Relaxed structures from a DFT study of interstitial H at the coincidence interface of C54 TiSi2(001) with Ta-terminated WC-type TaN(0001)

They can include metastable forms and reference structures, such as a clean host or a free molecule. Learned potentials proposed many of the starting structures, and made any amorphous part.

A periodic cell (HN57Si84Ta76Ti42), relaxed in r2SCAN with the first 59 atoms held:
260
Lattice="11.873 4.1324 0 2.3153 12.3972 0 0.4343 0.3208 24.1686" pbc="T T T"
Si 9.677 5.184 0.043
Si 1.862 6.778 0.019
Si 11.534 9.243 0.044
Si 6.886 9.517 0.03
Si 9.254 13.651 0
Si 4.654 2.365 0.056
Si 4.646 5.151 0.074
Si 6.914 6.719 0.055
Si 11.966 6.687 0.053
Ti 7.105 4.066 0.214
Ti 4.449 7.797 0.209
Si 2.211 9.549 0.192
Ti 6.93 12.13 0.25
Si 11.642 14.684 0.176
Ti 2.358 3.856 0.275
Ti 9.185 8.05 0.252
Ti 11.47 12.011 0.262
Ti 2.332 12.211 0.251
Si 2.337 1.17 0.476
Si 9.191 10.695 0.472
N 4.454 2.196 20.539
N 1.575 2.393 20.547
N 8.96 4.377 20.502
N 6.085 4.59 20.497
N 3.201 4.788 20.518
N 10.556 6.762 20.51
N 7.686 6.989 20.485
N 4.837 7.207 20.481
N 1.982 7.398 20.511
N 12.201 9.172 20.499
N 9.325 9.377 20.541
N 6.466 9.595 20.469
N 3.54 9.807 20.475
N 8.063 11.978 20.526
N 5.159 12.203 20.525
N 12.563 14.166 20.527
N 9.671 14.342 20.477
N 14.159 16.542 20.509
N 10.945 11.767 20.552
Ta 7.452 3.585 21.884
Ta 4.952 8.907 21.865
Ta 6.556 11.261 21.943
Ta 8.157 13.649 21.947
Ta 4.6 3.892 22.011
Ta 1.677 4.059 21.974
Ta 11.893 5.793 21.985
Ta 8.993 6.063 21.969
Ta 6.201 6.26 21.992
Ta 3.402 6.442 21.974
Ta 10.73 8.451 21.969
Ta 7.803 8.623 21.984
Ta 2.095 9.028 22.011
Ta 12.369 10.837 21.98
Ta 3.634 11.432 21.972
Ta 11.091 13.462 21.982
Ta 12.641 15.888 22.016
Ta 2.965 1.464 22.104
Ta 9.436 11.041 22.095
Si 5.025 10.939 24.163
Ti 3.357 5.926 2.216
Ti 8.179 5.932 2.208
Si 8.246 3.189 2.305
Si 5.745 4.526 2.288
Si 10.538 4.512 2.309
Si 0.971 4.558 2.293
Si 5.792 7.329 2.285
Si 10.562 7.308 2.267
Si 3.29 8.664 2.296
Ti 5.72 10.057 2.283
Si 12.854 11.48 2.322
Ti 8.128 14.204 2.311
Ti 1.024 1.83 2.395
Si 3.483 3.162 2.386
Si 8.051 8.704 2.357
Ti 10.509 10.035 2.392
Si 3.419 11.46 2.378
Si 8.096 11.479 2.421
Si 5.761 12.794 2.426
Si 10.43 12.803 2.403
Ti 12.863 14.196 2.37
Si 8.11 4.556 4.432
Ti 5.761 5.924 4.444
Ti 10.53 5.93 4.434
Si 3.412 7.297 4.428
Si 8.182 7.3 4.419
Si 5.693 8.649 4.421
Si 1 0.407 4.478
Ti 3.408 1.808 4.523
Si 1.06 3.226 4.503
Si 5.827 3.212 4.476
Si 3.349 4.557 4.457
Si 10.469 8.634 4.484
Ti 3.353 10.039 4.457
Ti 8.106 10.053 4.49
Ti 12.872 10.06 4.464
Si 5.754 11.418 4.474
Si 10.505 11.451 4.494
Si 8.071 12.838 4.506
Si 12.828 12.807 4.479
Ti 10.474 14.227 4.484
Si 12.872 15.591 4.477
Ti 6.93 7.981 6.539
Si 2.158 2.499 6.646
Si 6.923 2.494 6.64
Ti 4.572 3.861 6.622
Ti 9.34 3.869 6.606
Si 2.226 5.237 6.633
Si 6.987 5.24 6.609
Si 11.748 5.291 6.58
Si 4.509 6.578 6.591
Si 9.277 6.568 6.564
Ti 2.179 7.966 6.582
Ti 11.683 7.998 6.632
Si 4.583 9.348 6.552
Si 9.339 9.383 6.586
Si 2.147 10.74 6.569
Si 11.653 10.734 6.592
Si 6.897 10.768 6.582
Ti 4.55 12.14 6.568
Ti 9.3 12.153 6.608
Si 6.963 13.539 6.639
Si 11.696 13.517 6.586
Si 6.922 9.39 8.628
Si 4.548 10.713 8.619
Si 2.29 1.093 8.704
Si 6.862 6.633 8.682
Ti 9.324 7.961 8.675
Si 2.216 9.389 8.665
Si 9.236 10.729 8.683
Ti 11.671 12.131 8.699
Si 11.663 14.85 8.745
Ti 14.024 16.284 8.672
Si 4.56 2.465 8.794
Ti 6.989 3.873 8.849
Si 9.377 5.232 8.787
Si 4.606 5.267 8.765
Si 2.101 6.607 8.761
Si 11.66 6.615 8.792
Ti 4.527 7.989 8.755
Si 11.667 9.42 8.761
Ti 6.934 12.127 8.774
Si 9.37 13.526 8.772
Ti 2.17 3.867 8.861
Si 8.012 8.6 10.595
Si 3.459 11.485 10.592
Ti 1.17 1.776 10.811
Ti 7.996 5.973 10.804
Ti 10.281 9.946 10.824
Ti 5.734 10.052 10.758
Ti 13.014 14.274 10.809
Ti 3.258 5.734 10.853
Si 12.887 11.611 10.878
Si 10.458 12.628 10.892
Ti 8.232 14.398 10.863
Si 3.451 3.089 11.004
Si 8.483 3.115 11.019
Si 5.722 4.643 11.011
Si 10.776 4.618 11.019
Si 10.346 7.176 11.024
Si 5.623 7.382 10.992
Si 5.758 12.68 11.024
Si 3.396 8.592 11.053
Si 12.549 8.831 11.057
Si 8.082 11.628 11.072
H 6.41 9.644 12.361
Ta 3.662 11.468 13.137
Ta 2.986 1.5 13.239
Ta 6.189 6.238 13.243
Ta 7.873 8.626 13.168
Ta 12.354 10.763 13.232
Ta 11.026 13.493 13.223
Ta 7.376 3.672 13.268
Ta 4.585 3.867 13.251
Ta 1.784 4.044 13.274
Ta 11.939 5.797 13.276
Ta 9.12 6.054 13.266
Ta 10.763 8.438 13.266
Ta 4.924 8.852 13.303
Ta 2.019 9.034 13.261
Ta 9.475 11.07 13.265
Ta 6.55 11.282 13.312
Ta 12.595 15.793 13.252
Ta 3.336 6.506 13.374
Ta 8.153 13.594 13.363
N 1.588 2.395 14.734
N 8.944 4.369 14.724
N 6.069 4.599 14.748
N 10.59 6.776 14.747
N 7.718 6.983 14.696
N 12.241 9.134 14.737
N 9.337 9.372 14.697
N 6.449 9.587 14.726
N 3.544 9.807 14.711
N 10.949 11.77 14.716
N 5.157 12.207 14.711
N 12.547 14.147 14.725
N 9.661 14.38 14.737
N 14.153 16.527 14.694
N 4.469 2.198 14.752
N 3.22 4.811 14.763
N 4.847 7.202 14.764
N 1.924 7.41 14.763
N 8.056 11.955 14.771
Ta 7.831 8.647 16.149
Ta 3.667 11.473 16.144
Ta 2.968 1.464 16.177
Ta 7.468 3.644 16.167
Ta 4.585 3.859 16.184
Ta 1.712 4.069 16.181
Ta 11.963 5.813 16.168
Ta 9.087 6.038 16.163
Ta 6.212 6.261 16.168
Ta 3.326 6.471 16.192
Ta 10.709 8.427 16.171
Ta 4.943 8.869 16.167
Ta 2.055 9.082 16.17
Ta 12.318 10.819 16.173
Ta 9.442 11.033 16.175
Ta 6.554 11.253 16.176
Ta 11.049 13.426 16.166
Ta 8.168 13.645 16.191
Ta 12.659 15.821 16.16
N 4.464 2.19 17.636
N 1.588 2.404 17.633
N 8.968 4.368 17.612
N 6.086 4.586 17.619
N 3.206 4.798 17.634
N 10.584 6.761 17.62
N 7.708 6.983 17.612
N 4.829 7.198 17.618
N 1.942 7.414 17.628
N 12.203 9.152 17.626
N 9.325 9.373 17.62
N 6.447 9.59 17.609
N 3.554 9.813 17.607
N 10.938 11.761 17.625
N 8.059 11.975 17.629
N 5.165 12.201 17.62
N 12.549 14.155 17.619
N 9.671 14.368 17.622
N 14.161 16.544 17.613
Ta 4.943 8.868 19.048
Ta 2.964 1.466 19.099
Ta 7.468 3.639 19.057
Ta 4.584 3.855 19.083
Ta 1.704 4.073 19.084
Ta 11.957 5.817 19.078
Ta 9.083 6.037 19.065
Ta 6.203 6.253 19.061
Ta 3.328 6.465 19.076
Ta 10.7 8.432 19.076
Ta 7.827 8.654 19.06
Ta 2.059 9.082 19.072
Ta 12.321 10.82 19.079
Ta 9.444 11.038 19.096
Ta 6.556 11.26 19.068
Ta 3.669 11.477 19.063
Ta 11.055 13.424 19.075
Ta 8.168 13.642 19.077
Ta 12.663 15.82 19.072

A periodic cell (HN57Si84Ta76Ti42), relaxed in r2SCAN with the first 59 atoms held:
260
Lattice="11.873 4.1324 0 2.3153 12.3972 0 0.4343 0.3208 24.1686" pbc="T T T"
Si 9.677 5.184 0.043
Si 1.862 6.778 0.019
Si 11.534 9.243 0.044
Si 6.886 9.517 0.03
Si 9.254 13.651 0
Si 4.654 2.365 0.056
Si 4.646 5.151 0.074
Si 6.914 6.719 0.055
Si 11.966 6.687 0.053
Ti 7.105 4.066 0.214
Ti 4.449 7.797 0.209
Si 2.211 9.549 0.192
Ti 6.93 12.13 0.25
Si 11.642 14.684 0.176
Ti 2.358 3.856 0.275
Ti 9.185 8.05 0.252
Ti 11.47 12.011 0.262
Ti 2.332 12.211 0.251
Si 2.337 1.17 0.476
Si 9.191 10.695 0.472
N 4.454 2.196 20.539
N 1.575 2.393 20.547
N 8.96 4.377 20.502
N 6.085 4.59 20.497
N 3.201 4.788 20.518
N 10.556 6.762 20.51
N 7.686 6.989 20.485
N 4.837 7.207 20.481
N 1.982 7.398 20.511
N 12.201 9.172 20.499
N 9.325 9.377 20.541
N 6.466 9.595 20.469
N 3.54 9.807 20.475
N 8.063 11.978 20.526
N 5.159 12.203 20.525
N 12.563 14.166 20.527
N 9.671 14.342 20.477
N 14.159 16.542 20.509
N 10.945 11.767 20.552
Ta 7.452 3.585 21.884
Ta 4.952 8.907 21.865
Ta 6.556 11.261 21.943
Ta 8.157 13.649 21.947
Ta 4.6 3.892 22.011
Ta 1.677 4.059 21.974
Ta 11.893 5.793 21.985
Ta 8.993 6.063 21.969
Ta 6.201 6.26 21.992
Ta 3.402 6.442 21.974
Ta 10.73 8.451 21.969
Ta 7.803 8.623 21.984
Ta 2.095 9.028 22.011
Ta 12.369 10.837 21.98
Ta 3.634 11.432 21.972
Ta 11.091 13.462 21.982
Ta 12.641 15.888 22.016
Ta 2.965 1.464 22.104
Ta 9.436 11.041 22.095
Si 5.025 10.939 24.163
Ti 3.355 5.933 2.216
Ti 8.178 5.937 2.21
Si 8.243 3.193 2.307
Si 5.744 4.532 2.286
Si 10.537 4.517 2.309
Si 0.971 4.565 2.292
Si 5.789 7.336 2.285
Si 10.56 7.313 2.266
Si 3.288 8.671 2.297
Ti 5.718 10.064 2.283
Si 12.855 11.487 2.325
Ti 8.126 14.21 2.312
Ti 1.022 1.835 2.395
Si 3.481 3.168 2.386
Si 8.049 8.712 2.355
Ti 10.507 10.043 2.395
Si 3.417 11.466 2.381
Si 8.096 11.484 2.422
Si 5.76 12.799 2.426
Si 10.429 12.809 2.406
Ti 12.861 14.202 2.373
Si 8.104 4.562 4.434
Ti 5.751 5.933 4.441
Ti 10.522 5.938 4.433
Si 3.399 7.306 4.429
Si 8.172 7.308 4.416
Si 5.681 8.659 4.42
Si 0.991 0.415 4.479
Ti 3.399 1.817 4.521
Si 1.051 3.233 4.502
Si 5.817 3.22 4.475
Si 3.338 4.567 4.453
Si 10.462 8.642 4.484
Ti 3.342 10.047 4.461
Ti 8.095 10.061 4.491
Ti 12.859 10.069 4.468
Si 5.743 11.427 4.475
Si 10.493 11.459 4.504
Si 8.064 12.845 4.51
Si 12.816 12.815 4.484
Ti 10.467 14.234 4.489
Si 12.864 15.6 4.482
Ti 6.92 7.998 6.531
Si 2.149 2.511 6.641
Si 6.911 2.513 6.637
Ti 4.563 3.882 6.618
Ti 9.329 3.878 6.617
Si 2.218 5.252 6.628
Si 6.976 5.259 6.602
Si 11.735 5.304 6.581
Si 4.499 6.595 6.59
Si 9.27 6.584 6.561
Ti 2.169 7.983 6.589
Ti 11.676 8.011 6.632
Si 4.572 9.357 6.556
Si 9.331 9.389 6.582
Si 2.136 10.752 6.575
Si 6.888 10.784 6.584
Si 11.645 10.755 6.608
Ti 4.539 12.149 6.571
Ti 9.29 12.173 6.622
Si 11.69 13.527 6.601
Si 6.952 13.553 6.637
Si 6.885 9.408 8.627
Si 4.553 10.716 8.628
Si 2.273 1.102 8.701
Si 6.838 6.652 8.66
Ti 9.308 7.973 8.675
Si 2.203 9.406 8.674
Si 9.225 10.72 8.676
Ti 11.63 12.146 8.737
Ti 14.012 16.301 8.675
Si 4.537 2.489 8.772
Ti 6.97 3.901 8.835
Si 4.594 5.288 8.767
Si 9.364 5.272 8.776
Si 2.085 6.617 8.757
Si 11.648 6.628 8.798
Ti 4.512 7.999 8.761
Si 11.662 9.428 8.763
Ti 6.927 12.144 8.776
Si 9.354 13.576 8.787
Si 11.622 14.861 8.772
Ti 2.156 3.883 8.854
Si 7.988 8.684 10.58
Si 3.483 11.508 10.583
Ti 1.173 1.813 10.809
Ti 3.253 5.76 10.847
Ti 7.955 6.074 10.799
Ti 10.29 9.949 10.825
Ti 5.714 10.066 10.815
Ti 13.02 14.312 10.816
Ti 8.131 14.39 10.848
Si 12.925 11.608 10.876
Si 3.429 3.124 10.997
Si 8.614 3.495 10.983
Si 5.734 4.648 11.002
Si 10.336 7.194 11.021
Si 5.67 7.47 11.038
Si 10.119 12.514 10.957
Si 5.747 12.695 11.012
Si 10.897 4.61 11.068
Si 3.401 8.604 11.061
Si 12.555 8.848 11.059
Si 7.958 11.403 11.096
H 11.332 13.582 11.406
Ta 7.821 8.65 13.138
Ta 3.663 11.474 13.133
Ta 3.006 1.506 13.232
Ta 4.6 3.861 13.244
Ta 9.117 6.044 13.248
Ta 6.193 6.226 13.238
Ta 12.365 10.748 13.232
Ta 7.406 3.651 13.251
Ta 1.79 4.04 13.275
Ta 11.944 5.8 13.282
Ta 10.758 8.433 13.267
Ta 4.938 8.869 13.293
Ta 2.023 9.03 13.265
Ta 9.481 11.05 13.282
Ta 6.538 11.261 13.309
Ta 11.044 13.453 13.252
Ta 8.192 13.582 13.345
Ta 12.616 15.785 13.28
Ta 3.341 6.503 13.373
N 4.486 2.187 14.739
N 1.595 2.393 14.734
N 8.948 4.362 14.726
N 6.082 4.588 14.738
N 10.587 6.772 14.742
N 7.718 6.981 14.681
N 12.243 9.128 14.739
N 9.334 9.367 14.696
N 6.45 9.585 14.712
N 3.547 9.811 14.709
N 10.956 11.762 14.727
N 5.157 12.204 14.708
N 12.549 14.14 14.739
N 9.682 14.369 14.743
N 14.154 16.529 14.705
N 3.228 4.804 14.758
N 4.856 7.198 14.757
N 1.93 7.404 14.764
N 8.062 11.944 14.769
Ta 7.831 8.643 16.14
Ta 3.67 11.472 16.145
Ta 2.973 1.46 16.172
Ta 7.472 3.639 16.164
Ta 4.592 3.852 16.178
Ta 1.717 4.065 16.18
Ta 11.965 5.812 16.17
Ta 9.087 6.036 16.156
Ta 6.216 6.256 16.162
Ta 3.333 6.466 16.189
Ta 10.709 8.423 16.169
Ta 4.946 8.866 16.163
Ta 2.06 9.078 16.172
Ta 12.323 10.813 16.176
Ta 9.443 11.026 16.179
Ta 6.557 11.25 16.173
Ta 11.054 13.421 16.18
Ta 8.172 13.638 16.185
Ta 12.661 15.82 16.168
N 4.468 2.186 17.632
N 1.592 2.401 17.632
N 8.969 4.367 17.613
N 6.089 4.582 17.616
N 3.211 4.795 17.631
N 10.584 6.758 17.619
N 7.709 6.981 17.608
N 4.832 7.195 17.615
N 1.946 7.41 17.628
N 12.205 9.148 17.626
N 9.325 9.369 17.619
N 6.448 9.587 17.607
N 3.557 9.811 17.607
N 10.941 11.755 17.63
N 8.06 11.973 17.628
N 5.168 12.2 17.619
N 12.554 14.152 17.624
N 9.672 14.365 17.623
N 14.164 16.544 17.616
Ta 4.944 8.866 19.046
Ta 2.966 1.465 19.097
Ta 7.469 3.638 19.057
Ta 4.586 3.853 19.08
Ta 1.706 4.072 19.083
Ta 11.958 5.817 19.078
Ta 9.083 6.036 19.064
Ta 6.204 6.252 19.058
Ta 3.33 6.463 19.075
Ta 10.701 8.43 19.075
Ta 7.827 8.652 19.058
Ta 2.061 9.081 19.073
Ta 12.323 10.818 19.08
Ta 9.445 11.036 19.097
Ta 6.557 11.258 19.067
Ta 3.67 11.476 19.063
Ta 11.056 13.422 19.078
Ta 8.169 13.641 19.076
Ta 12.664 15.82 19.074

A periodic cell (HN57Si84Ta76Ti42), relaxed in r2SCAN with the first 59 atoms held:
260
Lattice="11.873 4.1324 0 2.3153 12.3972 0 0.4343 0.3208 24.1686" pbc="T T T"
Si 9.677 5.184 0.043
Si 1.862 6.778 0.019
Si 11.534 9.243 0.044
Si 6.886 9.517 0.03
Si 9.254 13.651 0
Si 4.654 2.365 0.056
Si 4.646 5.151 0.074
Si 6.914 6.719 0.055
Si 11.966 6.687 0.053
Ti 7.105 4.066 0.214
Ti 4.449 7.797 0.209
Si 2.211 9.549 0.192
Ti 6.93 12.13 0.25
Si 11.642 14.684 0.176
Ti 2.358 3.856 0.275
Ti 9.185 8.05 0.252
Ti 11.47 12.011 0.262
Ti 2.332 12.211 0.251
Si 2.337 1.17 0.476
Si 9.191 10.695 0.472
N 4.454 2.196 20.539
N 1.575 2.393 20.547
N 8.96 4.377 20.502
N 6.085 4.59 20.497
N 3.201 4.788 20.518
N 10.556 6.762 20.51
N 7.686 6.989 20.485
N 4.837 7.207 20.481
N 1.982 7.398 20.511
N 12.201 9.172 20.499
N 9.325 9.377 20.541
N 6.466 9.595 20.469
N 3.54 9.807 20.475
N 8.063 11.978 20.526
N 5.159 12.203 20.525
N 12.563 14.166 20.527
N 9.671 14.342 20.477
N 14.159 16.542 20.509
N 10.945 11.767 20.552
Ta 7.452 3.585 21.884
Ta 4.952 8.907 21.865
Ta 6.556 11.261 21.943
Ta 8.157 13.649 21.947
Ta 4.6 3.892 22.011
Ta 1.677 4.059 21.974
Ta 11.893 5.793 21.985
Ta 8.993 6.063 21.969
Ta 6.201 6.26 21.992
Ta 3.402 6.442 21.974
Ta 10.73 8.451 21.969
Ta 7.803 8.623 21.984
Ta 2.095 9.028 22.011
Ta 12.369 10.837 21.98
Ta 3.634 11.432 21.972
Ta 11.091 13.462 21.982
Ta 12.641 15.888 22.016
Ta 2.965 1.464 22.104
Ta 9.436 11.041 22.095
Si 5.025 10.939 24.163
Ti 3.361 5.926 2.219
Ti 8.184 5.932 2.21
Si 8.252 3.19 2.305
Si 5.75 4.527 2.29
Si 10.542 4.513 2.311
Si 0.976 4.558 2.294
Si 5.796 7.33 2.286
Si 10.567 7.308 2.267
Si 3.295 8.664 2.298
Ti 5.725 10.057 2.285
Si 12.859 11.481 2.323
Ti 8.133 14.205 2.312
Ti 1.028 1.829 2.395
Si 3.488 3.162 2.385
Si 8.055 8.703 2.362
Ti 10.512 10.036 2.392
Si 3.424 11.458 2.377
Si 8.101 11.479 2.423
Si 5.764 12.794 2.427
Si 10.435 12.803 2.406
Ti 12.868 14.197 2.371
Si 8.123 4.556 4.437
Ti 5.776 5.925 4.446
Ti 10.543 5.932 4.436
Si 3.426 7.297 4.43
Si 8.196 7.3 4.424
Si 5.707 8.649 4.426
Si 1.019 0.405 4.477
Ti 3.423 1.808 4.524
Si 1.074 3.224 4.502
Si 5.843 3.213 4.477
Si 3.364 4.557 4.458
Si 10.479 8.636 4.487
Ti 3.368 10.039 4.459
Ti 8.12 10.053 4.495
Ti 12.885 10.059 4.465
Si 5.768 11.419 4.476
Si 10.518 11.451 4.495
Si 8.085 12.838 4.508
Si 12.843 12.806 4.481
Ti 10.489 14.227 4.487
Si 12.887 15.59 4.479
Ti 6.945 7.982 6.545
Si 2.179 2.499 6.646
Si 6.941 2.495 6.644
Ti 4.591 3.863 6.624
Ti 9.359 3.869 6.61
Si 2.243 5.237 6.631
Si 7.008 5.244 6.614
Si 11.762 5.28 6.57
Si 4.527 6.578 6.595
Si 9.296 6.572 6.576
Ti 2.196 7.964 6.586
Ti 11.701 7.998 6.628
Si 4.596 9.346 6.561
Si 9.354 9.378 6.598
Si 2.163 10.733 6.571
Si 11.667 10.732 6.594
Si 6.916 10.774 6.585
Ti 4.566 12.135 6.573
Ti 9.315 12.152 6.611
Si 6.98 13.541 6.641
Si 11.712 13.513 6.589
Si 6.905 9.405 8.628
Si 4.587 10.707 8.64
Si 2.323 1.09 8.704
Si 6.888 6.638 8.69
Ti 9.348 7.957 8.703
Si 2.246 9.386 8.67
Si 9.254 10.73 8.689
Ti 11.697 12.126 8.704
Si 11.687 14.846 8.747
Ti 14.052 16.278 8.668
Si 4.589 2.469 8.797
Si 9.406 5.229 8.796
Si 4.64 5.268 8.766
Si 2.127 6.599 8.764
Si 11.715 6.596 8.754
Ti 4.549 7.983 8.764
Si 11.689 9.414 8.756
Ti 6.961 12.135 8.778
Si 9.395 13.521 8.776
Ti 2.203 3.867 8.86
Ti 7.019 3.874 8.856
Si 7.984 8.682 10.581
Si 3.492 11.488 10.591
Ti 1.193 1.776 10.802
Ti 8.035 6.016 10.806
Ti 10.302 9.933 10.816
Ti 5.755 10.062 10.825
Ti 13.033 14.267 10.809
Ti 3.309 5.735 10.852
Si 12.932 11.619 10.887
Si 10.474 12.611 10.893
Ti 8.265 14.398 10.866
Si 3.474 3.085 11
Si 8.505 3.103 11.025
Si 10.826 4.567 11.019
Si 5.762 4.652 11.013
Si 10.57 7.097 10.961
Si 5.706 7.447 11.025
Si 5.798 12.696 11.028
Si 3.419 8.561 11.062
Si 12.596 8.902 11.063
Si 8.077 11.578 11.083
H 9.198 7.711 12.427
Ta 3.658 11.475 13.136
Ta 2.983 1.505 13.239
Ta 4.589 3.87 13.247
Ta 6.183 6.232 13.246
Ta 7.767 8.683 13.155
Ta 12.351 10.77 13.235
Ta 11.023 13.493 13.222
Ta 7.38 3.665 13.268
Ta 1.793 4.045 13.274
Ta 11.936 5.804 13.269
Ta 9.106 6.019 13.29
Ta 10.774 8.447 13.264
Ta 4.922 8.872 13.292
Ta 2.015 9.038 13.262
Ta 9.474 11.073 13.262
Ta 6.531 11.27 13.302
Ta 12.596 15.789 13.256
Ta 3.329 6.51 13.371
Ta 8.147 13.591 13.362
N 4.466 2.198 14.75
N 1.583 2.396 14.733
N 8.94 4.367 14.726
N 6.067 4.595 14.748
N 10.585 6.78 14.746
N 7.706 6.987 14.692
N 12.237 9.135 14.729
N 9.326 9.376 14.687
N 6.438 9.593 14.713
N 3.539 9.816 14.712
N 10.945 11.772 14.715
N 5.15 12.207 14.711
N 12.543 14.147 14.729
N 9.658 14.378 14.738
N 14.146 16.534 14.696
N 3.218 4.811 14.763
N 4.844 7.203 14.76
N 1.921 7.413 14.764
N 8.054 11.952 14.768
Ta 7.825 8.649 16.143
Ta 3.662 11.476 16.144
Ta 2.964 1.465 16.175
Ta 7.463 3.643 16.168
Ta 4.582 3.858 16.183
Ta 1.708 4.07 16.18
Ta 11.958 5.816 16.168
Ta 9.081 6.041 16.165
Ta 6.207 6.262 16.167
Ta 3.323 6.472 16.191
Ta 10.703 8.43 16.167
Ta 4.937 8.87 16.164
Ta 2.052 9.084 16.17
Ta 12.315 10.821 16.172
Ta 9.437 11.032 16.172
Ta 6.55 11.256 16.172
Ta 11.046 13.427 16.166
Ta 8.164 13.644 16.189
Ta 12.656 15.823 16.162
N 4.462 2.19 17.635
N 1.586 2.405 17.632
N 8.966 4.369 17.613
N 6.084 4.586 17.619
N 3.204 4.799 17.632
N 10.58 6.763 17.619
N 7.705 6.986 17.61
N 4.826 7.199 17.616
N 1.94 7.414 17.627
N 12.2 9.152 17.624
N 9.321 9.374 17.617
N 6.443 9.591 17.607
N 3.551 9.814 17.607
N 10.935 11.761 17.625
N 8.056 11.975 17.628
N 5.162 12.202 17.619
N 12.547 14.156 17.619
N 9.668 14.368 17.622
N 14.158 16.547 17.613
Ta 4.941 8.868 19.047
Ta 2.963 1.466 19.099
Ta 7.466 3.639 19.058
Ta 4.583 3.855 19.082
Ta 1.702 4.074 19.083
Ta 11.955 5.818 19.078
Ta 9.081 6.038 19.066
Ta 6.202 6.254 19.061
Ta 3.326 6.465 19.075
Ta 10.698 8.433 19.075
Ta 7.825 8.655 19.059
Ta 2.058 9.083 19.072
Ta 12.32 10.82 19.079
Ta 9.442 11.038 19.095
Ta 6.555 11.26 19.067
Ta 3.667 11.477 19.063
Ta 11.053 13.424 19.075
Ta 8.167 13.642 19.076
Ta 12.661 15.821 19.073
